Relaxed crystal structures

RuO2 (I4/m), relaxed in r2SCAN+rVV10:
{"group": "I4/m", "cell": {"a": 10.018, "c": 3.108}, "sites": [["Ru", "8h", 0.3559, 0.1693, 0], ["O", "8h", 0.1604, 0.2066, 0], ["O", "8h", 0.5462, 0.1577, 0]]}

CrO2 (I4/m), relaxed in r2SCAN+rVV10:
{"group": "I4/m", "cell": {"a": 9.73, "c": 2.904}, "sites": [["Cr", "8h", 0.3479, 0.1656, 0], ["O", "8h", 0.1575, 0.2069, 0], ["O", "8h", 0.5385, 0.1621, 0]]}

TaO2 (C2/m), relaxed in r2SCAN+rVV10:
{"group": "C2/m", "cell": {"a": 9.418, "b": 6.103, "c": 4.762, "beta": 93.59}, "sites": [["Ta", "4g", 0, 0.7161, 0], ["Ta", "4i", 0.2623, 0, 0.5704], ["O", "8j", 0.1516, 0.221, 0.3054], ["O", "4i", 0.1057, 0, 0.8127], ["O", "4i", 0.3927, 0, 0.254]]}

AgO2 (P-3m1), relaxed in r2SCAN+rVV10:
{"group": "P-3m1", "cell": {"a": 3.236, "c": 3.749}, "sites": [["Ag", "1a", 0, 0, 0], ["O", "2d", "1/3", "2/3", 0.2487]]}

NbO2 (C2/m), relaxed in r2SCAN+rVV10:
{"group": "C2/m", "cell": {"a": 9.483, "b": 6.111, "c": 4.765, "beta": 93.14}, "sites": [["Nb", "4g", 0, 0.7139, 0], ["Nb", "4i", 0.2594, 0, 0.5691], ["O", "8j", 0.152, 0.2246, 0.3023], ["O", "4i", 0.1055, 0, 0.808], ["O", "4i", 0.3929, 0, 0.2499]]}

NbO2 (Pnma), relaxed in r2SCAN:
{"group": "Pbnm", "cell": {"a": 5.1, "b": 9.862, "c": 3.023}, "sites": [["Nb", "4c", 0.1128, 0.1345, 0.25], ["O", "4c", 0.0936, 0.7663, 0.25], ["O", "4c", 0.789, 0.9935, 0.25]]}

NbO2 (C2/m), relaxed in r2SCAN:
{"group": "C2/m", "cell": {"a": 13.192, "b": 3.87, "c": 6.841, "beta": 111.54}, "sites": [["Nb", "4i", 0.1933, 0, 0.2659], ["Nb", "4i", 0.0891, 0, 0.6561], ["O", "4i", 0.1386, 0, 0.9868], ["O", "4i", 0.2653, 0, 0.6548], ["O", "4i", 0.0642, 0, 0.3336], ["O", "4i", 0.3611, 0, 0.3276]]}

TaO2 (C2/m), relaxed in r2SCAN+rVV10:
{"group": "C2/m", "cell": {"a": 13.187, "b": 3.855, "c": 6.826, "beta": 112.26}, "sites": [["Ta", "4i", 0.1925, 0, 0.2669], ["Ta", "4i", 0.0898, 0, 0.6568], ["O", "4i", 0.1379, 0, 0.9836], ["O", "4i", 0.266, 0, 0.6526], ["O", "4i", 0.063, 0, 0.3293], ["O", "4i", 0.3593, 0, 0.3301]]}

TaO2 (C2/m), relaxed in r2SCAN+rVV10:
{"group": "C2/m", "cell": {"a": 5.98, "b": 13.5, "c": 7.497, "beta": 113.63}, "sites": [["Ta", "4i", 0.2211, 0, 0.0022], ["Ta", "4i", 0.2876, 0, 0.5203], ["Ta", "4g", 0, 0.227, 0], ["Ta", "4h", 0, 0.2406, 0.5], ["O", "8j", 0.2786, 0.1517, 0.0015], ["O", "4i", 0.104, 0, 0.2342], ["O", "4i", 0.603, 0, 0.197], ["O", "4h", 0, 0.3862, 0.5], ["O", "4h", 0, 0.099, 0.5], ["O", "8j", 0.1444, 0.2469, 0.2878]]}

RhO2 (I4/m), relaxed in r2SCAN+rVV10:
{"group": "I4/m", "cell": {"a": 9.98, "c": 3.076}, "sites": [["Rh", "8h", 0.3501, 0.1655, 0], ["O", "8h", 0.1556, 0.2052, 0], ["O", "8h", 0.5436, 0.1568, 0]]}

RhO2 (I4/m), relaxed in PBEsol:
{"group": "I4/m", "cell": {"a": 9.991, "c": 3.072}, "sites": [["Rh", "8h", 0.3503, 0.1646, 0], ["O", "8h", 0.1571, 0.2069, 0], ["O", "8h", 0.5434, 0.1571, 0]]}

NbO2 (I4/mmm), relaxed in r2SCAN+rVV10:
{"group": "I4/mmm", "cell": {"a": 8.958, "c": 4.047}, "sites": [["Nb", "8i", 0.298, 0, 0], ["O", "8h", 0.1559, 0.1559, 0], ["O", "8j", 0.1505, 0.5, 0]]}
